Relaxed structures: Pnna BiTaO4(010) on F-43m BeS(110)

3 cells of BiTaO4(010) on 5 of BeS(110), with [001] along [001]; the film is strained by +1.8% and −2.0% in the plane and +0.2% along its normal. The learned potential PET-MAD placed the film on the substrate, for up to three pairs of terminations. DFT then relaxed up to 6 Å on each side of the interface, with the rest of the substrate held and the rest of the film rigid, and the same atoms of each slab alone.

The interface (55 Be, 24 Bi, 96 O, 55 S and 24 Ta atoms), relaxed in r2SCAN+rVV10:
254
Lattice="0 4.8647 0 -17.1994 0 0 0 0 56" pbc="T T F"
S -15.482 3.59 6.76
S -12.042 3.59 6.76
S -8.602 3.59 6.76
S -5.162 3.59 6.76
S -1.722 3.59 6.76
Be -13.762 4.526 7.251
Be -10.322 4.526 7.251
Be -6.882 4.526 7.251
Be -3.442 4.526 7.251
Be -0.002 4.526 7.251
Be -15.477 2.434 8.51
Be -12.037 2.434 8.51
Be -8.598 2.434 8.51
Be -5.158 2.434 8.51
Be -1.718 2.434 8.51
S -13.758 1.22 8.568
S -10.318 1.22 8.568
S -6.878 1.22 8.568
S -3.438 1.22 8.568
S 0.002 1.22 8.568
S -15.479 3.641 10.266
S -12.039 3.641 10.266
S -8.599 3.641 10.266
S -5.159 3.641 10.266
S -1.72 3.641 10.266
Be -13.759 4.861 10.296
Be -10.319 4.861 10.296
Be -6.879 4.861 10.296
Be -3.439 4.861 10.296
Be 0.001 4.861 10.296
S -13.759 1.216 11.989
S -10.32 1.216 11.989
S -6.88 1.216 11.989
S -3.44 1.216 11.989
S 0 1.216 11.989
Be -15.479 2.432 11.989
Be -12.04 2.432 11.989
Be -8.6 2.432 11.989
Be -5.16 2.432 11.989
Be -1.72 2.432 11.989
Be -13.759 0 13.709
Be -10.32 0 13.709
Be -6.88 0 13.709
Be -3.44 0 13.709
Be 0 0 13.709
S -15.479 3.648 13.709
S -12.04 3.648 13.709
S -8.6 3.648 13.709
S -5.16 3.648 13.709
S -1.72 3.648 13.709
S -13.759 1.216 15.429
S -10.32 1.216 15.429
S -6.88 1.216 15.429
S -3.44 1.216 15.429
S 0 1.216 15.429
Be -15.479 2.432 15.429
Be -12.04 2.432 15.429
Be -8.6 2.432 15.429
Be -5.16 2.432 15.429
Be -1.72 2.432 15.429
Be -13.759 0 17.149
Be -10.32 0 17.149
Be -6.88 0 17.149
Be -3.44 0 17.149
Be 0 0 17.149
S -15.479 3.648 17.149
S -12.04 3.648 17.149
S -8.6 3.648 17.149
S -5.16 3.648 17.149
S -1.72 3.648 17.149
S -13.759 1.216 18.869
S -10.32 1.216 18.869
S -6.88 1.216 18.869
S -3.44 1.216 18.869
S 0 1.216 18.869
Be -15.479 2.432 18.869
Be -12.04 2.432 18.869
Be -8.6 2.432 18.869
Be -5.16 2.432 18.869
Be -1.72 2.432 18.869
S -15.479 3.637 20.595
S -12.038 3.637 20.593
S -8.598 3.637 20.595
S -5.16 3.636 20.596
S -1.722 3.637 20.59
Be -13.76 4.859 20.577
Be -10.316 4.858 20.575
Be -6.88 4.86 20.576
Be -3.442 4.859 20.577
Be 0.001 4.858 20.573
S -13.761 1.214 22.316
S -10.313 1.213 22.313
S -6.881 1.217 22.311
S -3.443 1.212 22.317
S 0.001 1.219 22.306
Be -15.48 2.442 22.373
Be -12.035 2.426 22.354
Be -8.597 2.443 22.375
Be -5.163 2.434 22.366
Be -1.723 2.433 22.355
Be -17.192 4.542 23.645
Be -13.776 4.545 23.674
Be -10.29 4.542 23.665
Be -6.895 4.549 23.665
Be -3.443 4.55 23.684
S -15.486 3.586 24.125
S -12.031 3.603 24.085
S -8.593 3.577 24.131
S -5.17 3.596 24.112
S -1.717 3.592 24.091
Bi -12.124 1.639 26.826
Bi -0.57 1.644 26.801
Bi -6.319 1.655 26.783
O -15.895 2.479 27.288
O -10.213 2.458 27.265
O -4.425 2.458 27.262
O -12.898 3.444 27.417
O -7.115 3.442 27.384
O -1.384 3.418 27.413
O -8.216 0.839 28.421
O -2.481 0.825 28.437
O -17.049 0.614 28.535
O -11.315 0.595 28.538
O -5.593 0.621 28.517
O -13.934 0.856 28.452
Ta -15.418 1.874 29.044
Ta -9.694 1.855 29.012
Ta -3.953 1.858 29.023
Ta -12.666 4.178 29.189
Ta -6.943 4.182 29.168
Ta -1.205 4.18 29.182
O -17.081 3.005 29.782
O -11.362 2.984 29.773
O -5.618 3.005 29.756
O -2.844 3.244 29.777
O -14.322 3.264 29.795
O -8.589 3.255 29.753
O -15.717 1.034 30.837
O -9.977 1.035 30.831
O -4.254 1.028 30.827
O -12.845 0.199 30.974
O -7.113 0.203 30.958
O -1.382 0.202 30.967
Bi -11.906 1.768 32.076
Bi -6.173 1.768 32.076
Bi -0.44 1.768 32.076
Bi -14.747 4.433 32.062
Bi -9.013 4.433 32.062
Bi -3.28 4.433 32.062
O -16.654 0.275 33.238
O -10.921 0.275 33.238
O -5.188 0.275 33.238
O -13.816 1.1 33.214
O -8.083 1.1 33.214
O -2.349 1.1 33.214
O -12.5 3.07 34.346
O -6.767 3.07 34.346
O -1.033 3.07 34.346
O -15.376 3.136 34.381
O -9.643 3.136 34.381
O -3.91 3.136 34.381
Ta -14.111 1.87 35.023
Ta -8.377 1.87 35.023
Ta -2.644 1.87 35.023
Ta -16.977 4.303 35.008
Ta -11.243 4.303 35.008
Ta -5.51 4.303 35.008
O -15.369 0.642 35.687
O -9.636 0.642 35.687
O -3.903 0.642 35.687
O -12.512 0.702 35.653
O -6.779 0.702 35.653
O -1.046 0.702 35.653
O -13.788 2.707 36.794
O -8.055 2.707 36.794
O -2.322 2.707 36.794
O -16.683 3.533 36.819
O -10.949 3.533 36.819
O -5.216 3.533 36.819
Bi -11.883 1.998 37.967
Bi -6.15 1.998 37.967
Bi -0.417 1.998 37.967
Bi -14.772 4.202 37.955
Bi -9.039 4.202 37.955
Bi -3.306 4.202 37.955
O -15.702 2.666 39.103
O -9.969 2.666 39.103
O -4.236 2.666 39.103
O -12.865 3.496 39.126
O -7.131 3.496 39.126
O -1.398 3.496 39.126
O -17.02 0.697 40.237
O -11.287 0.697 40.237
O -5.554 0.697 40.237
O -14.147 0.632 40.272
O -8.414 0.632 40.272
O -2.68 0.632 40.272
Ta -15.411 1.901 40.915
Ta -9.678 1.901 40.915
Ta -3.944 1.901 40.915
Ta -12.544 4.332 40.897
Ta -6.811 4.332 40.897
Ta -1.078 4.332 40.897
O -17.013 3.064 41.54
O -11.28 3.064 41.54
O -5.547 3.064 41.54
O -14.155 3.131 41.577
O -8.422 3.131 41.577
O -2.689 3.131 41.577
O -12.837 0.233 42.709
O -7.104 0.233 42.709
O -1.371 0.233 42.709
O -15.728 1.065 42.687
O -9.995 1.065 42.687
O -4.262 1.065 42.687
Bi -14.747 4.433 43.846
Bi -9.013 4.433 43.846
Bi -3.28 4.433 43.846
Bi -11.906 1.768 43.86
Bi -6.173 1.768 43.86
Bi -0.44 1.768 43.86
O -13.821 1.133 44.949
O -8.088 1.133 44.949
O -2.355 1.133 44.949
O -16.652 0.305 45.066
O -10.919 0.305 45.066
O -5.186 0.305 45.066
O -15.465 3.084 46.121
O -12.539 3.095 46.078
O -9.732 3.084 46.121
O -6.806 3.095 46.078
O -3.999 3.084 46.121
O -1.073 3.095 46.078
Ta -14.057 2.005 46.748
Ta -8.324 2.005 46.748
Ta -2.591 2.005 46.748
Ta -17.039 4.335 46.837
Ta -11.306 4.335 46.837
Ta -5.573 4.335 46.837
O -15.295 0.608 47.418
O -9.562 0.608 47.418
O -3.829 0.608 47.418
O -12.598 0.686 47.387
O -6.864 0.686 47.387
O -1.131 0.686 47.387
O -13.921 2.83 48.493
O -8.188 2.83 48.493
O -2.455 2.83 48.493
O -16.659 3.683 48.631
O -10.926 3.683 48.631
O -5.193 3.683 48.631
Bi -14.855 4.483 49.227
Bi -9.122 4.483 49.227
Bi -3.389 4.483 49.227

The strained slab of Pnna BiTaO4(010) alone (24 Bi, 96 O and 24 Ta atoms), relaxed in r2SCAN+rVV10:
144
Lattice="0 4.8647 0 -17.1994 0 0 0 0 35.84" pbc="T T F"
Bi -12.091 1.625 6.761
Bi -6.358 1.624 6.761
Bi -0.625 1.625 6.761
O -15.941 2.456 7.238
O -10.208 2.456 7.238
O -4.475 2.456 7.238
O -12.896 3.404 7.372
O -7.162 3.404 7.372
O -1.429 3.404 7.372
O -14.008 0.794 8.403
O -8.274 0.795 8.403
O -2.542 0.794 8.403
O -17.115 0.612 8.494
O -11.382 0.612 8.494
O -5.649 0.612 8.494
Ta -15.462 1.842 8.991
Ta -9.729 1.842 8.991
Ta -3.996 1.842 8.991
Ta -12.716 4.158 9.145
Ta -6.983 4.158 9.145
Ta -1.25 4.158 9.145
O -17.109 3.005 9.742
O -11.376 3.005 9.741
O -5.643 3.005 9.741
O -14.337 3.206 9.755
O -8.604 3.206 9.755
O -2.871 3.206 9.755
O -15.783 1.011 10.792
O -10.049 1.011 10.791
O -4.316 1.011 10.791
O -12.911 0.184 10.929
O -7.178 0.184 10.929
O -1.445 0.184 10.929
Bi -11.977 1.75 12.035
Bi -6.244 1.75 12.035
Bi -0.511 1.75 12.035
Bi -14.818 4.415 12.021
Bi -9.085 4.415 12.021
Bi -3.351 4.415 12.021
O -16.725 0.257 13.197
O -10.992 0.257 13.197
O -5.259 0.257 13.197
O -13.887 1.082 13.173
O -8.154 1.082 13.173
O -2.421 1.082 13.173
O -15.447 3.118 14.34
O -12.571 3.053 14.305
O -9.714 3.118 14.34
O -6.838 3.053 14.305
O -3.981 3.118 14.34
O -1.105 3.053 14.305
Ta -14.182 1.852 14.982
Ta -8.448 1.852 14.982
Ta -2.715 1.852 14.982
Ta -17.048 4.285 14.967
Ta -11.315 4.285 14.967
Ta -5.581 4.285 14.967
O -15.44 0.624 15.646
O -9.707 0.624 15.646
O -3.974 0.624 15.646
O -12.583 0.684 15.612
O -6.85 0.684 15.612
O -1.117 0.684 15.612
O -13.859 2.689 16.753
O -8.126 2.689 16.753
O -2.393 2.689 16.753
O -16.754 3.515 16.777
O -11.021 3.515 16.777
O -5.287 3.515 16.777
Bi -11.954 1.98 17.925
Bi -6.221 1.98 17.925
Bi -0.488 1.98 17.925
Bi -14.843 4.184 17.914
Bi -9.11 4.184 17.914
Bi -3.377 4.184 17.914
O -15.773 2.648 19.062
O -10.04 2.648 19.062
O -4.307 2.648 19.062
O -12.936 3.478 19.085
O -7.203 3.478 19.085
O -1.47 3.478 19.085
O -14.218 0.614 20.231
O -8.485 0.614 20.231
O -2.751 0.614 20.231
O -17.091 0.679 20.196
O -11.358 0.679 20.196
O -5.625 0.679 20.196
Ta -15.482 1.883 20.874
Ta -9.749 1.883 20.874
Ta -4.016 1.883 20.874
Ta -12.615 4.314 20.856
Ta -6.882 4.314 20.856
Ta -1.149 4.314 20.856
O -17.084 3.046 21.499
O -11.351 3.046 21.499
O -5.618 3.046 21.499
O -14.227 3.113 21.536
O -8.493 3.113 21.536
O -2.76 3.113 21.536
O -15.799 1.047 22.646
O -10.066 1.047 22.646
O -4.333 1.047 22.646
O -12.908 0.215 22.669
O -7.175 0.215 22.669
O -1.442 0.215 22.669
Bi -11.977 1.75 23.819
Bi -6.244 1.75 23.819
Bi -0.511 1.75 23.819
Bi -14.818 4.415 23.805
Bi -9.085 4.415 23.805
Bi -3.351 4.415 23.805
O -13.892 1.115 24.908
O -8.159 1.115 24.908
O -2.426 1.115 24.908
O -16.723 0.287 25.025
O -10.99 0.287 25.025
O -5.257 0.287 25.025
O -12.61 3.077 26.037
O -6.877 3.077 26.037
O -1.144 3.077 26.037
O -15.536 3.066 26.08
O -9.803 3.066 26.08
O -4.07 3.066 26.08
Ta -14.128 1.987 26.707
Ta -8.395 1.987 26.707
Ta -2.662 1.987 26.707
Ta -17.11 4.317 26.796
Ta -11.377 4.317 26.796
Ta -5.644 4.317 26.796
O -12.669 0.668 27.346
O -6.935 0.668 27.346
O -1.202 0.668 27.346
O -15.366 0.59 27.377
O -9.633 0.59 27.377
O -3.9 0.59 27.377
O -13.992 2.812 28.452
O -8.259 2.812 28.452
O -2.526 2.812 28.452
O -16.73 3.665 28.59
O -10.997 3.665 28.59
O -5.264 3.665 28.59
Bi -14.926 4.465 29.186
Bi -9.193 4.465 29.186
Bi -3.46 4.465 29.186
